Relaxed structures from a DFT study of MoCl5 adsorbed on Si(100)-(2×1), with one NH2 and one H on each dimer, and every NH2 on the same side of the row

They can include metastable forms and reference structures, such as a clean host or a free molecule. Learned potentials proposed many of the starting structures, and made any amorphous part.

A slab (Cl5H28MoN4Si56, net moment 1 μB), relaxed in r2SCAN+rVV10 with the first 32 atoms held:
94
Lattice="10.8715 0 0 0 10.8715 0 0 0 32" pbc="T T F"
H 0.806 0.806 5.006
H 6.239 0.804 5
H 1.912 1.912 5.006
H 7.35 1.914 5
H 3.524 3.524 5.006
H 8.957 3.522 5
H 4.63 4.63 5.006
H 10.068 4.632 5
H 0.804 6.239 5
H 6.242 6.242 5.006
H 7.348 7.348 5.006
H 1.914 7.35 5
H 3.522 8.957 5
H 8.959 8.959 5.006
H 4.632 10.068 5
H 10.066 10.066 5.006
Si 0 0 5.928
Si 5.436 0 5.928
Si 2.718 2.718 5.928
Si 8.154 2.718 5.928
Si 0 5.436 5.928
Si 5.436 5.436 5.928
Si 2.718 8.154 5.928
Si 8.154 8.154 5.928
Si 4.077 1.359 7.287
Si 9.513 1.359 7.287
Si 1.359 4.077 7.287
Si 6.795 4.077 7.287
Si 4.077 6.795 7.287
Si 9.513 6.795 7.287
Si 1.359 9.513 7.287
Si 6.795 9.513 7.287
Si 8.136 0.021 8.642
Si 5.462 2.698 8.64
Si 10.844 2.75 8.643
Si 8.168 5.416 8.644
Si 2.696 5.459 8.641
Si 0.027 8.139 8.648
Si 5.419 8.168 8.647
Si 2.733 10.84 8.644
Si 1.344 1.354 9.911
Si 4.095 4.094 9.914
Si 6.792 6.785 9.939
Si 9.514 9.517 9.931
Si 6.8 1.359 10.071
Si 9.513 4.095 10.083
Si 1.371 6.804 10.08
Si 4.057 9.483 10.076
Si 2.737 2.704 11.191
Si 8.179 8.131 11.242
Si 10.862 0.014 11.265
Si 5.417 5.45 11.281
Si 5.442 10.834 11.429
Si 8.149 2.738 11.47
Si 10.869 5.473 11.478
Si 2.737 8.11 11.52
Si 1.46 4.025 12.648
Si 4.054 1.421 12.661
Si 6.736 4.16 12.726
Si 6.835 9.392 12.671
Si 1.276 9.553 12.727
Si 9.513 1.287 12.753
Si 9.475 6.904 12.786
Si 4.138 6.678 12.85
Si 2.223 0.52 13.808
Si 0.531 2.214 13.795
Si 4.977 3.162 13.927
Si 3.22 4.789 14.016
Si 7.672 5.943 13.956
Si 5.961 7.646 14.029
Si 10.305 8.802 13.971
Si 8.498 10.406 13.968
Cl 2.48 7.821 15.107
H 5.335 2.746 15.316
H 8.04 5.541 15.35
H 10.467 8.358 15.438
N 7.756 10.833 15.457
N 0.388 2.733 15.611
N 2.626 4.704 15.678
N 5.714 8.141 15.666
H 6.971 10.246 15.726
H 1.226 3.329 15.828
H 10.435 3.304 15.8
Cl 2.663 0.171 15.851
H 2.069 5.505 15.976
H 4.771 8.314 15.997
H 0.351 1.92 16.246
H 8.349 0.139 16.259
H 3.354 4.579 16.374
H 6.274 7.72 16.393
Mo 1.018 8.958 16.611
Cl 10.494 10.773 17.275
Cl 0.086 6.942 17.389
Cl 2.576 9.024 18.335

A slab (Cl5H28MoN4Si56, net moment 1 μB), relaxed in r2SCAN+rVV10 with the first 32 atoms held:
94
Lattice="10.8715 0 0 0 10.8715 0 0 0 32" pbc="T T F"
H 0.806 0.806 5.006
H 6.239 0.804 5
H 1.912 1.912 5.006
H 7.35 1.914 5
H 3.524 3.524 5.006
H 8.957 3.522 5
H 4.63 4.63 5.006
H 10.068 4.632 5
H 0.804 6.239 5
H 6.242 6.242 5.006
H 7.348 7.348 5.006
H 1.914 7.35 5
H 3.522 8.957 5
H 8.959 8.959 5.006
H 4.632 10.068 5
H 10.066 10.066 5.006
Si 0 0 5.928
Si 5.436 0 5.928
Si 2.718 2.718 5.928
Si 8.154 2.718 5.928
Si 0 5.436 5.928
Si 5.436 5.436 5.928
Si 2.718 8.154 5.928
Si 8.154 8.154 5.928
Si 4.077 1.359 7.287
Si 9.513 1.359 7.287
Si 1.359 4.077 7.287
Si 6.795 4.077 7.287
Si 4.077 6.795 7.287
Si 9.513 6.795 7.287
Si 1.359 9.513 7.287
Si 6.795 9.513 7.287
Si 8.132 0.022 8.649
Si 10.844 2.741 8.645
Si 8.174 5.419 8.647
Si 2.698 5.453 8.644
Si 0.017 8.131 8.648
Si 5.417 8.18 8.645
Si 2.745 10.856 8.646
Si 5.459 2.688 8.652
Si 1.361 1.369 9.918
Si 4.072 4.07 9.924
Si 6.799 6.809 9.928
Si 9.503 9.51 9.93
Si 6.8 1.348 10.095
Si 9.494 4.063 10.079
Si 1.356 6.784 10.071
Si 4.103 9.536 10.079
Si 5.456 5.421 11.226
Si 0.007 10.87 11.231
Si 2.713 2.715 11.258
Si 8.136 8.176 11.278
Si 2.741 8.156 11.439
Si 8.145 2.706 11.514
Si 10.863 5.41 11.471
Si 5.463 10.87 11.536
Si 9.602 1.277 12.738
Si 4.026 1.452 12.747
Si 1.403 3.996 12.743
Si 4.16 6.731 12.663
Si 9.435 6.837 12.701
Si 1.321 9.571 12.681
Si 6.695 4.13 12.754
Si 6.863 9.433 12.846
Si 2.255 0.466 13.92
Si 3.161 5.023 13.932
Si 7.658 5.913 13.943
Si 10.437 8.591 13.889
Si 0.547 2.137 14.007
Si 4.841 3.3 13.957
Si 5.926 7.569 14.019
Si 8.769 10.312 13.976
H 2.567 0.079 15.328
H 8.049 5.583 15.346
H 10.803 8.243 15.297
Cl 5.627 0.142 15.392
H 5.091 3.023 15.393
Cl 7.866 2.588 15.515
N 2.685 5.674 15.455
N 0.183 2.251 15.688
N 5.412 7.727 15.666
N 8.79 10.714 15.756
H 9.599 0.466 15.894
H 3.362 6.273 15.917
H 5.012 8.622 15.93
H 10.276 2.782 16.057
H 2.192 5.099 16.123
H 9.001 9.87 16.286
H 0.903 2.106 16.381
H 6.085 7.469 16.376
Mo 7.224 0.886 17.014
Cl 7.071 9.674 18.012
Cl 5.688 2.112 18.135
Cl 8.999 1.446 18.424

A slab (Cl5H28MoN4Si56, net moment 1 μB), relaxed in r2SCAN+rVV10 with the first 32 atoms held:
94
Lattice="10.8715 0 0 0 10.8715 0 0 0 32" pbc="T T F"
H 0.806 0.806 5.006
H 6.239 0.804 5
H 1.912 1.912 5.006
H 7.35 1.914 5
H 3.524 3.524 5.006
H 8.957 3.522 5
H 4.63 4.63 5.006
H 10.068 4.632 5
H 0.804 6.239 5
H 6.242 6.242 5.006
H 7.348 7.348 5.006
H 1.914 7.35 5
H 3.522 8.957 5
H 8.959 8.959 5.006
H 4.632 10.068 5
H 10.066 10.066 5.006
Si 0 0 5.928
Si 5.436 0 5.928
Si 2.718 2.718 5.928
Si 8.154 2.718 5.928
Si 0 5.436 5.928
Si 5.436 5.436 5.928
Si 2.718 8.154 5.928
Si 8.154 8.154 5.928
Si 4.077 1.359 7.287
Si 9.513 1.359 7.287
Si 1.359 4.077 7.287
Si 6.795 4.077 7.287
Si 4.077 6.795 7.287
Si 9.513 6.795 7.287
Si 1.359 9.513 7.287
Si 6.795 9.513 7.287
Si 8.128 0.024 8.65
Si 5.453 2.696 8.645
Si 10.85 2.742 8.649
Si 8.184 5.412 8.642
Si 2.694 5.458 8.65
Si 0.023 8.127 8.644
Si 5.412 8.18 8.646
Si 2.739 10.855 8.646
Si 1.361 1.365 9.928
Si 4.07 4.071 9.926
Si 6.807 6.8 9.907
Si 9.512 9.508 9.915
Si 6.786 1.362 10.085
Si 9.517 4.079 10.087
Si 1.355 6.79 10.087
Si 4.075 9.52 10.082
Si 5.465 5.423 11.215
Si 8.159 8.149 11.242
Si 0.012 10.854 11.229
Si 2.712 2.722 11.269
Si 5.424 0.009 11.5
Si 8.151 2.72 11.485
Si 0.006 5.429 11.51
Si 2.721 8.152 11.483
Si 9.581 1.264 12.688
Si 6.721 4.152 12.736
Si 4.184 6.714 12.674
Si 9.438 6.869 12.74
Si 6.867 9.44 12.718
Si 1.288 9.579 12.735
Si 3.993 1.442 12.762
Si 1.416 3.984 12.78
Si 3.251 4.945 13.942
Si 2.2 0.497 13.98
Si 0.446 2.162 14.017
Si 4.957 3.215 13.994
Si 7.648 5.941 13.968
Si 5.951 7.662 13.994
Si 10.355 8.669 13.95
Si 8.634 10.39 13.976
H 5.431 2.772 15.324
H 10.746 8.28 15.341
H 2.58 0.069 15.358
H 8.045 5.556 15.355
H 1.723 5.982 15.425
N 8.108 0.089 15.511
N 2.719 5.769 15.476
H 3.189 6.673 15.532
N 10.661 2.402 15.594
N 5.59 8.197 15.59
H 9.827 2.973 15.665
H 5.019 9.015 15.748
H 8.775 0.621 16.058
H 7.572 10.335 16.098
H 0.434 2.658 16.335
H 5.5 7.536 16.354
Cl 2.866 2.888 16.723
Cl 5.216 5.128 16.987
Cl 0.631 5.128 17.555
Mo 2.962 5.075 17.64
Cl 3.05 7.377 18.046
Cl 3.208 4.453 19.777

A slab (Cl5H28MoN4Si56, net moment 1 μB), relaxed in r2SCAN+rVV10 with the first 32 atoms held:
94
Lattice="10.8715 0 0 0 10.8715 0 0 0 32" pbc="T T F"
H 0.806 0.806 5.006
H 6.239 0.804 5
H 1.912 1.912 5.006
H 7.35 1.914 5
H 3.524 3.524 5.006
H 8.957 3.522 5
H 4.63 4.63 5.006
H 10.068 4.632 5
H 0.804 6.239 5
H 6.242 6.242 5.006
H 7.348 7.348 5.006
H 1.914 7.35 5
H 3.522 8.957 5
H 8.959 8.959 5.006
H 4.632 10.068 5
H 10.066 10.066 5.006
Si 0 0 5.928
Si 5.436 0 5.928
Si 2.718 2.718 5.928
Si 8.154 2.718 5.928
Si 0 5.436 5.928
Si 5.436 5.436 5.928
Si 2.718 8.154 5.928
Si 8.154 8.154 5.928
Si 4.077 1.359 7.287
Si 9.513 1.359 7.287
Si 1.359 4.077 7.287
Si 6.795 4.077 7.287
Si 4.077 6.795 7.287
Si 9.513 6.795 7.287
Si 1.359 9.513 7.287
Si 6.795 9.513 7.287
Si 8.121 0.033 8.638
Si 5.453 2.7 8.646
Si 10.856 2.734 8.642
Si 8.163 5.417 8.631
Si 2.708 5.452 8.643
Si 0.033 8.124 8.632
Si 5.412 8.172 8.655
Si 2.737 10.861 8.662
Si 4.108 4.104 9.94
Si 6.798 6.785 9.934
Si 9.527 9.524 9.876
Si 1.378 1.4 9.96
Si 9.473 4.047 10.043
Si 6.769 1.355 10.086
Si 1.372 6.784 10.069
Si 4.073 9.51 10.098
Si 8.17 8.18 11.192
Si 0.015 10.854 11.213
Si 2.769 2.774 11.299
Si 5.487 5.404 11.298
Si 10.818 5.429 11.396
Si 5.41 0.015 11.51
Si 8.14 2.695 11.481
Si 2.725 8.124 11.495
Si 9.524 1.194 12.681
Si 1.206 3.887 12.652
Si 4.239 6.759 12.75
Si 9.439 6.869 12.657
Si 6.898 9.458 12.688
Si 1.285 9.566 12.703
Si 3.987 1.459 12.802
Si 6.75 4.085 12.814
Si 0.38 2.089 13.939
Si 7.701 5.941 13.916
Si 10.371 8.621 13.905
Si 2.173 0.468 13.964
Si 6.063 7.695 13.959
Si 8.668 10.323 13.98
Si 5.076 3.063 14.175
N 1.854 4.832 14.156
H 1.42 5.758 14.183
Si 3.683 5.062 14.267
H 1.459 4.316 14.97
H 5.884 1.756 15.102
H 2.506 0.003 15.337
H 8.174 5.716 15.308
H 10.765 8.204 15.287
N 0.028 2.83 15.48
H 9.94 3.126 15.624
N 5.948 8.27 15.571
N 8.474 10.828 15.61
H 5.621 9.212 15.743
H 8.122 0.887 15.799
Cl 3.832 5.846 16.196
H 0.345 2.348 16.313
H 5.647 7.651 16.309
H 8.068 10.171 16.264
Cl 3.016 2.646 16.444
Cl 7.449 3.39 16.518
Mo 5.337 2.447 16.639
Cl 5.443 0.229 17.127
Cl 5.158 3.133 18.861

A slab (H28N4Si56), relaxed in r2SCAN+rVV10 with the first 32 atoms held:
88
Lattice="10.8715 0 0 0 10.8715 0 0 0 28" pbc="T T F"
H 0.806 0.806 5.006
H 6.239 0.804 5
H 1.912 1.912 5.006
H 7.35 1.914 5
H 3.524 3.524 5.006
H 8.957 3.522 5
H 4.63 4.63 5.006
H 10.068 4.632 5
H 0.804 6.239 5
H 6.242 6.242 5.006
H 7.348 7.348 5.006
H 1.914 7.35 5
H 3.522 8.957 5
H 8.959 8.959 5.006
H 4.632 10.068 5
H 10.066 10.066 5.006
Si 0 0 5.928
Si 5.436 0 5.928
Si 2.718 2.718 5.928
Si 8.154 2.718 5.928
Si 0 5.436 5.928
Si 5.436 5.436 5.928
Si 2.718 8.154 5.928
Si 8.154 8.154 5.928
Si 4.077 1.359 7.287
Si 9.513 1.359 7.287
Si 1.359 4.077 7.287
Si 6.795 4.077 7.287
Si 4.077 6.795 7.287
Si 9.513 6.795 7.287
Si 1.359 9.513 7.287
Si 6.795 9.513 7.287
Si 8.127 0.026 8.649
Si 5.471 2.696 8.64
Si 10.85 2.735 8.642
Si 8.168 5.412 8.643
Si 2.694 5.466 8.644
Si 0.022 8.14 8.644
Si 5.411 8.178 8.645
Si 2.74 10.839 8.644
Si 1.351 1.344 9.916
Si 4.094 4.086 9.901
Si 6.786 6.791 9.924
Si 9.514 9.523 9.924
Si 6.793 1.361 10.097
Si 9.502 4.066 10.072
Si 1.365 6.816 10.084
Si 4.079 9.507 10.089
Si 2.778 2.671 11.183
Si 8.166 8.14 11.224
Si 5.425 5.441 11.256
Si 0.011 10.859 11.267
Si 10.863 5.435 11.441
Si 5.421 0.009 11.492
Si 8.161 2.716 11.504
Si 2.712 8.173 11.509
Si 1.465 3.985 12.589
Si 6.712 4.148 12.739
Si 9.456 6.862 12.721
Si 6.878 9.437 12.693
Si 9.583 1.273 12.777
Si 3.935 1.373 12.76
Si 4.14 6.729 12.765
Si 1.341 9.658 12.773
Si 0.693 2.102 13.765
Si 4.915 3.181 13.921
Si 3.195 4.87 13.905
Si 7.649 5.95 13.939
Si 10.406 8.659 13.911
Si 5.958 7.68 13.967
Si 8.646 10.329 13.975
Si 2.322 0.409 14.232
H 5.253 2.872 15.349
H 8.031 5.574 15.344
H 10.74 8.267 15.324
N 0.357 2.936 15.496
H 10.34 3.434 15.522
N 2.52 5.049 15.555
N 5.678 8.252 15.603
N 8.052 10.719 15.566
H 1.121 3.63 15.663
H 1.988 5.906 15.678
H 4.966 8.97 15.687
H 7.366 10.057 15.917
H 0.372 2.249 16.246
H 8.737 0.027 16.288
H 3.217 5.02 16.292
H 5.512 7.548 16.31
